Relaxed surfaces of BiAl7Cu16Ga8Te32 (P-4)

Miller indices refer to the conventional cell with roughly a = 12.0 Å, c = 12.0 Å. A slab's termination, or an adsorbate's site, needn't be the most stable one. Unless it was free, the lattice is the bulk crystal's, which may come from another functional.

A (110) slab (14 Al, 2 Bi, 32 Cu, 16 Ga and 64 Te atoms), relaxed in r2SCAN with the first 63 atoms held:
128
Lattice="12.078 0 0 0 17.1544 0 0 0 29.5686" pbc="T T F"
Cu 3.084 2.193 11.543
Ga 9.01 2.195 11.542
Te 7.507 4.368 11.504
Te 7.515 12.88 11.517
Ga 3.068 14.991 11.511
Cu 8.994 14.991 11.513
Te 1.516 4.248 11.596
Ga 3.022 6.44 11.566
Cu 9.057 6.438 11.552
Te 7.547 8.533 11.605
Te 1.512 8.628 11.554
Cu 3.021 10.731 11.566
Ga 9.056 10.717 11.569
Te 1.508 12.832 11.598
Te 7.541 17.126 11.598
Bi 0 0 13.706
Cu 6.039 0 13.706
Te 4.537 2.108 13.677
Al 6.03 4.295 13.702
Cu 0.023 4.361 13.694
Te 10.566 6.425 13.656
Te 4.531 6.476 13.75
Al 0 8.577 13.706
Cu 6.039 8.577 13.706
Te 4.531 10.678 13.662
Cu 0.023 12.793 13.718
Al 6.03 12.859 13.71
Te 10.382 14.696 13.65
Te 4.537 15.046 13.734
Te 10.382 2.459 13.761
Te 10.566 10.729 13.756
Te 7.541 0.029 15.814
Te 1.508 4.323 15.814
Cu 3.021 6.423 15.846
Ga 9.056 6.437 15.843
Te 7.547 8.621 15.807
Ga 3.022 10.714 15.846
Te 1.516 12.906 15.816
Ga 3.068 2.164 15.901
Cu 8.994 2.163 15.899
Te 7.515 4.274 15.895
Te 1.512 8.527 15.858
Cu 9.057 10.717 15.86
Te 7.507 12.787 15.908
Cu 3.084 14.961 15.869
Ga 9.01 14.959 15.869
Te 1.696 17.099 16.165
Te 4.571 6.375 17.916
Cu 12.055 8.566 17.922
Al 6.048 0.004 18.001
Te 10.562 2.11 17.954
Al 0 4.289 17.995
Cu 6.05 4.289 17.995
Te 10.562 6.468 18.035
Al 6.048 8.574 17.988
Te 10.57 10.685 17.961
Te 4.563 10.766 18.009
Al 0 12.866 17.995
Cu 6.028 12.866 17.995
Te 4.563 14.966 17.98
Te 10.57 15.046 18.029
Cu 12.055 0.012 18.067
Te 4.571 2.202 18.074
Te 1.455 17.103 6.885
Te 7.469 4.237 7.017
Te 1.361 8.529 7.034
Te 7.47 12.796 7.005
Te 7.489 0.009 7.235
Te 1.42 4.295 7.236
Te 1.425 12.881 7.248
Te 7.471 8.583 7.252
Ga 2.555 2.006 7.861
Cu 8.622 2.205 7.897
Ga 8.591 6.304 7.916
Cu 2.529 6.503 7.895
Ga 2.521 10.586 7.913
Cu 8.609 10.773 7.909
Ga 8.587 14.872 7.901
Cu 2.578 15.09 7.86
Cu 0.182 0.036 9.117
Cu 6.196 4.385 9.249
Cu 0.17 8.636 9.317
Cu 6.218 12.889 9.252
Al 6.027 0.029 9.413
Te 10.624 2.088 9.426
Te 4.619 2.278 9.443
Al 12.061 4.31 9.427
Te 4.548 6.408 9.401
Al 6.017 8.608 9.433
Te 10.613 10.678 9.432
Al 12.057 12.897 9.431
Te 4.613 14.94 9.361
Te 10.636 6.539 9.508
Te 4.576 10.827 9.492
Te 10.632 15.129 9.495
Te 1.699 0.051 11.213
Te 1.547 8.723 19.948
Te 1.588 0.159 20.133
Ga 9.001 2.157 20.116
Te 1.55 4.276 20.132
Te 7.569 4.374 20.086
Ga 2.998 6.517 20.054
Te 7.584 8.493 20.134
Ga 9.063 10.694 20.149
Te 1.543 12.817 20.133
Te 7.625 12.935 20.071
Ga 2.975 15.05 20.124
Te 7.579 17.074 20.142
Cu 9.19 6.441 20.225
Cu 3.202 10.747 20.24
Cu 3.267 2.301 20.343
Cu 9.248 15.063 20.28
Al 5.42 4.089 21.534
Al 5.498 12.681 21.544
Cu 5.572 8.6 21.628
Al 11.559 17.053 21.606
Cu 5.584 0.016 21.669
Cu 11.625 4.382 21.658
Cu 11.63 12.966 21.668
Te 10.481 2.176 22.291
Te 4.414 6.402 22.265
Te 4.452 14.957 22.298
Te 10.456 10.835 22.376
Te 10.401 6.396 22.461
Te 4.409 10.629 22.525
Te 4.44 2.038 22.616
Bi 0.219 8.538 22.564
Te 10.462 14.996 22.552

A (110) slab (14 Al, 2 Bi, 32 Cu, 16 Ga and 64 Te atoms), relaxed in r2SCAN with the first 64 atoms held:
128
Lattice="12.078 0 0 0 17.1544 0 0 0 29.8636" pbc="T T F"
Te 10.566 6.425 11.547
Te 10.382 14.696 11.542
Bi 0 0 11.598
Cu 6.039 0 11.598
Te 4.537 2.108 11.569
Al 6.03 4.295 11.594
Cu 0.023 4.361 11.586
Te 4.531 6.476 11.641
Al 0 8.577 11.598
Cu 6.039 8.577 11.598
Te 4.531 10.678 11.554
Te 10.566 10.729 11.648
Cu 0.023 12.793 11.609
Al 6.03 12.859 11.601
Te 4.537 15.046 11.626
Te 10.382 2.459 11.653
Te 7.541 0.029 13.706
Te 1.508 4.323 13.706
Cu 3.021 6.423 13.737
Ga 9.056 6.437 13.734
Te 1.512 8.527 13.749
Te 7.547 8.621 13.699
Ga 3.022 10.714 13.738
Te 1.516 12.906 13.707
Ga 3.068 2.164 13.792
Cu 8.994 2.163 13.791
Te 7.515 4.274 13.786
Cu 9.057 10.717 13.751
Te 7.507 12.787 13.8
Cu 3.084 14.961 13.761
Ga 9.01 14.959 13.761
Te 1.696 17.099 14.056
Te 10.562 2.11 15.846
Te 4.571 6.375 15.807
Cu 12.055 8.566 15.814
Al 6.048 0.004 15.893
Al 0 4.289 15.886
Cu 6.05 4.289 15.886
Te 10.562 6.468 15.926
Al 6.048 8.574 15.879
Te 10.57 10.685 15.852
Te 4.563 10.766 15.9
Al 0 12.866 15.886
Cu 6.028 12.866 15.886
Te 4.563 14.966 15.872
Te 10.57 15.046 15.92
Cu 12.055 0.012 15.959
Te 4.571 2.202 15.965
Te 1.696 8.633 17.716
Te 1.512 0.05 18.023
Ga 9.056 2.14 18.038
Cu 3.021 2.154 18.035
Te 7.515 4.303 17.986
Ga 3.068 6.414 17.98
Cu 8.994 6.414 17.982
Cu 3.084 10.77 18.011
Ga 9.01 10.772 18.011
Te 7.507 12.945 17.972
Ga 3.022 15.018 18.035
Cu 9.057 15.015 18.021
Te 1.508 4.255 18.067
Te 7.541 8.549 18.067
Te 1.516 12.826 18.065
Te 7.547 17.111 18.074
Te 4.558 2.265 6.872
Te 4.387 10.79 6.967
Te 10.49 6.497 7.052
Te 10.479 15.092 7.082
Te 4.539 15.024 7.222
Te 10.484 2.182 7.333
Te 4.383 6.5 7.272
Te 10.479 10.753 7.31
Cu 5.55 4.318 7.883
Cu 11.614 8.548 7.947
Cu 5.577 12.785 7.872
Cu 11.661 17.142 7.921
Al 5.486 0.199 7.996
Al 5.443 8.767 8.029
Al 11.549 13.023 8.044
Al 11.56 4.449 8.059
Te 1.769 0.08 9.13
Cu 3.439 2.068 9.177
Cu 9.24 6.368 9.296
Cu 3.255 10.614 9.272
Cu 9.158 14.905 9.272
Te 7.515 4.405 9.426
Te 7.521 12.881 9.435
Ga 3.056 14.96 9.392
Ga 8.942 2.182 9.462
Te 1.609 4.137 9.525
Ga 2.97 6.405 9.485
Te 7.572 8.464 9.507
Te 1.538 8.634 9.459
Ga 9.004 10.687 9.486
Te 1.591 12.745 9.526
Te 7.584 17.063 9.521
Te 4.568 2.042 20.103
Te 10.489 6.172 20.066
Te 4.578 10.634 20.105
Te 10.612 14.93 20.091
Te 10.586 2.169 20.198
Al 5.99 4.267 20.162
Te 4.57 6.502 20.152
Te 10.549 10.894 20.178
Al 5.998 12.854 20.159
Te 4.552 15.071 20.19
Al 12.066 17.133 20.194
Cu 0.138 4.186 20.297
Cu 6.192 8.555 20.3
Cu 0.163 12.879 20.286
Cu 6.188 17.106 20.303
Bi 0.267 8.494 20.391
Cu 8.559 2.097 21.703
Ga 2.506 2.329 21.673
Ga 8.509 6.541 21.699
Cu 8.56 10.674 21.681
Cu 2.527 14.983 21.703
Ga 8.564 15.155 21.683
Cu 2.712 6.52 21.886
Ga 2.767 10.846 21.999
Te 7.438 12.876 22.348
Te 1.421 0.037 22.385
Te 7.391 4.267 22.376
Te 1.418 4.448 22.514
Te 1.399 12.918 22.541
Te 7.411 0.058 22.568
Te 7.413 8.64 22.569
Te 2.027 8.644 23.082

A (101) slab (14 Al, 2 Bi, 32 Cu, 16 Ga and 64 Te atoms), relaxed in r2SCAN with the first 63 atoms held:
128
Lattice="12.13 0 0 0 17.1177 0 0 0 29.5321" pbc="T T F"
Cu 3.092 2.122 11.537
Cu 9.055 2.101 11.493
Te 7.622 4.238 11.531
Cu 9.101 6.363 11.545
Al 9.09 10.626 11.546
Te 7.484 12.734 11.532
Te 1.471 12.773 11.542
Ga 3.082 14.895 11.501
Ga 9.048 14.863 11.532
Te 7.583 17.09 11.517
Te 1.566 4.213 11.551
Cu 3.029 6.349 11.559
Te 1.531 8.455 11.649
Te 7.582 8.452 11.595
Al 3.035 10.635 11.562
Te 4.548 6.39 13.648
Te 4.496 2.068 13.698
Te 10.352 2.327 13.693
Ga 6.067 4.213 13.686
Ga 12.108 4.275 13.69
Te 10.599 6.444 13.652
Cu 0 8.493 13.699
Cu 6.065 8.485 13.691
Te 4.61 10.624 13.689
Te 10.655 10.586 13.682
Cu 0.021 12.685 13.679
Cu 6.055 12.766 13.687
Te 10.431 14.588 13.743
Te 4.547 14.87 13.727
Bi 0 17.044 13.691
Al 6.065 17.044 13.691
Al 3.04 6.332 15.823
Al 9.095 6.348 15.831
Te 1.475 8.468 15.792
Te 7.52 8.475 15.83
Ga 3.041 10.613 15.831
Ga 9.089 10.616 15.827
Te 1.512 12.789 15.789
Te 7.551 12.783 15.8
Te 7.634 17.042 15.832
Cu 3.081 2.118 15.861
Cu 9.049 2.088 15.891
Te 1.511 4.169 15.868
Te 7.56 4.191 15.883
Cu 3.075 14.837 15.856
Cu 9.038 14.881 15.877
Te 1.778 17.036 16.091
Te 10.619 2.085 17.943
Te 4.646 6.308 17.93
Cu 12.109 8.455 17.89
Te 4.57 2.101 17.964
Cu 0 4.187 17.97
Cu 6.065 4.18 17.962
Te 10.659 6.318 17.969
Cu 6.075 8.463 17.971
Te 4.579 10.576 17.997
Te 10.618 10.565 18.003
Al 0 12.746 17.97
Al 6.065 12.746 17.97
Te 4.508 14.866 17.993
Te 10.564 14.886 17.968
Ga 0.022 17.025 18.039
Ga 6.063 17.021 17.977
Te 7.477 12.701 6.972
Te 1.366 12.752 7.021
Te 1.503 17.041 6.959
Te 1.366 8.525 7.141
Te 7.458 8.507 7.135
Te 7.503 17.017 7.137
Te 1.423 4.234 7.218
Te 7.536 4.24 7.209
Ga 2.64 2.057 7.923
Cu 2.531 6.423 7.865
Cu 8.635 6.421 7.882
Cu 8.629 10.624 7.88
Cu 2.523 10.653 7.88
Al 8.58 14.749 7.895
Al 2.519 14.804 7.883
Ga 8.685 2.05 7.981
Cu 6.257 12.72 9.246
Cu 0.086 16.976 9.157
Ga 6.135 8.552 9.329
Cu 0.166 12.751 9.303
Al 12.114 4.303 9.429
Al 6.057 4.351 9.394
Te 4.491 6.424 9.445
Ga 0.102 8.55 9.369
Te 4.559 10.713 9.397
Te 10.647 10.712 9.417
Te 4.666 14.842 9.364
Te 10.685 14.873 9.414
Cu 6.117 17.002 9.355
Te 10.738 1.99 9.527
Te 4.683 2.054 9.498
Te 10.591 6.411 9.466
Te 1.701 17.089 11.177
Te 1.55 8.478 19.887
Ga 3.006 6.229 20.021
Te 7.696 8.541 19.998
Te 1.477 4.101 20.062
Te 7.552 4.144 20.068
Ga 9.104 6.25 20.111
Cu 3.079 10.53 20.136
Te 1.604 12.728 20.084
Te 7.675 12.788 20.074
Te 7.597 16.979 20.137
Al 3.127 1.988 20.228
Al 9.183 2.012 20.201
Cu 9.183 10.677 20.155
Cu 3.16 14.89 20.227
Cu 9.229 14.95 20.197
Te 1.541 16.946 20.219
Al 5.573 8.508 21.425
Cu 5.583 4.141 21.63
Ga 5.593 12.904 21.639
Cu 11.664 4.093 21.669
Ga 11.665 12.875 21.677
Cu 5.556 17.036 21.662
Cu 11.603 17.001 21.687
Te 4.439 6.35 22.251
Te 10.463 2.012 22.416
Te 4.431 2.055 22.427
Te 10.491 6.213 22.364
Te 4.454 10.634 22.359
Te 10.5 10.64 22.365
Bi 0.279 8.41 22.499
Te 4.414 14.945 22.486
Te 10.443 14.915 22.471

A (111) slab (14 Al, 2 Bi, 32 Cu, 16 Ga and 64 Te atoms), relaxed in r2SCAN with the first 64 atoms held:
128
Lattice="17.1177 0 0 8.522 14.8455 0 0 0 25.9183" pbc="T T F"
Te 6.195 3.523 10.65
Te 8.532 7.781 10.645
Te 11.052 3.558 10.736
Te 12.857 0.02 10.756
Te 8.598 0.069 10.83
Te 19.196 3.748 10.758
Te 15.053 3.777 10.815
Te 12.867 7.417 10.764
Te 4.309 7.49 10.827
Te 19.295 11.114 10.794
Te 6.468 11.17 10.838
Te 14.944 11.181 10.806
Te 10.736 11.263 10.821
Te 8.569 14.822 10.762
Te 12.853 14.824 10.829
Te 17.184 7.405 10.887
Cu 6.434 1.191 11.694
Cu 10.759 1.19 11.676
Al 2.174 1.263 11.672
Ga 15.024 1.261 11.665
Ga 4.247 4.959 11.659
Bi 8.596 4.977 11.672
Cu 12.955 5.001 11.675
Cu 17.147 4.972 11.679
Cu 6.4 8.745 11.695
Al 15.005 8.684 11.683
Cu 19.291 8.681 11.677
Ga 10.745 8.758 11.66
Cu 8.581 12.407 11.679
Cu 12.865 12.404 11.666
Ga 17.141 12.393 11.677
Al 21.415 12.4 11.672
Te 17.172 4.971 14.239
Te 12.906 12.337 14.223
Te 10.754 1.232 14.264
Te 2.204 1.309 14.32
Te 6.437 1.291 14.276
Te 15.075 1.255 14.324
Te 4.353 4.956 14.322
Te 12.851 5.003 14.259
Te 6.454 8.646 14.27
Te 10.769 8.672 14.323
Te 15.015 8.745 14.329
Te 19.25 8.718 14.26
Te 8.55 12.426 14.268
Te 17.188 12.38 14.331
Te 21.401 12.45 14.302
Te 8.603 5.045 14.659
Cu 17.185 2.539 15.091
Ga 10.776 13.614 15.125
Cu 23.539 13.642 15.097
Cu 4.335 2.51 15.169
Ga 8.614 2.488 15.238
Al 12.893 2.51 15.169
Cu 6.404 6.242 15.222
Cu 10.803 6.241 15.215
Ga 15.027 6.228 15.174
Al 19.308 6.232 15.167
Al 8.596 9.933 15.169
Cu 12.874 9.926 15.16
Cu 17.154 9.932 15.169
Ga 21.427 9.937 15.167
Al 15.013 13.64 15.161
Cu 19.277 13.65 15.166
Te 12.948 2.44 7.182
Te 8.618 9.947 7.214
Te 10.693 13.665 7.231
Te 8.596 2.508 7.258
Te 17.222 2.47 7.306
Te 4.323 2.551 7.338
Te 6.53 6.198 7.324
Te 15 6.236 7.268
Te 19.31 6.182 7.261
Te 10.764 6.277 7.283
Te 12.923 9.903 7.328
Te 21.405 9.94 7.264
Te 15.016 13.59 7.252
Te 19.332 13.601 7.323
Te 23.575 13.7 7.292
Te 17.16 9.986 7.377
Cu 0.046 0.041 8.147
Ga 4.348 0.049 8.138
Cu 12.923 -0.001 8.132
Cu 2.191 3.711 8.143
Al 15.078 3.723 8.135
Cu 6.449 3.759 8.096
Ga 10.808 3.768 8.051
Cu 8.633 7.483 8.077
Cu 12.869 7.468 8.149
Ga 6.455 11.22 8.14
Al 10.785 11.174 8.147
Al 8.663 0.001 8.157
Al 4.368 7.431 8.154
Ga 17.174 7.487 8.191
Cu 15.018 11.137 8.185
Cu 19.285 11.177 8.178
Te 17.256 2.688 17.677
Te 23.354 13.811 17.669
Te 12.825 2.514 17.791
Te 4.144 2.667 17.787
Te 19.213 6.213 17.783
Te 15.046 6.256 17.85
Te 8.512 9.953 17.797
Te 21.446 9.988 17.844
Te 12.96 10.097 17.782
Te 16.96 10.087 17.786
Al 19.181 11.293 17.821
Te 10.853 13.643 17.803
Te 14.962 13.636 17.776
Te 19.376 13.823 17.794
Cu 4.408 0.211 17.906
Te 8.626 2.547 17.936
Cu 15.005 3.711 17.924
Al 6.364 3.876 17.888
Cu 10.771 3.912 17.927
Te 6.503 6.412 17.883
Te 10.57 6.381 17.856
Cu 21.357 7.454 17.947
Al 12.789 7.57 17.856
Cu 17.178 7.629 17.882
Cu 10.697 11.138 17.939
Cu 23.58 11.373 17.923
Cu 8.59 0.015 17.952
Bi 17.095 0.126 19.003
Ga 12.936 0.149 19.517
Ga 19.202 3.876 19.51
Ga 14.989 11.325 19.547
Ga 8.585 7.658 19.582
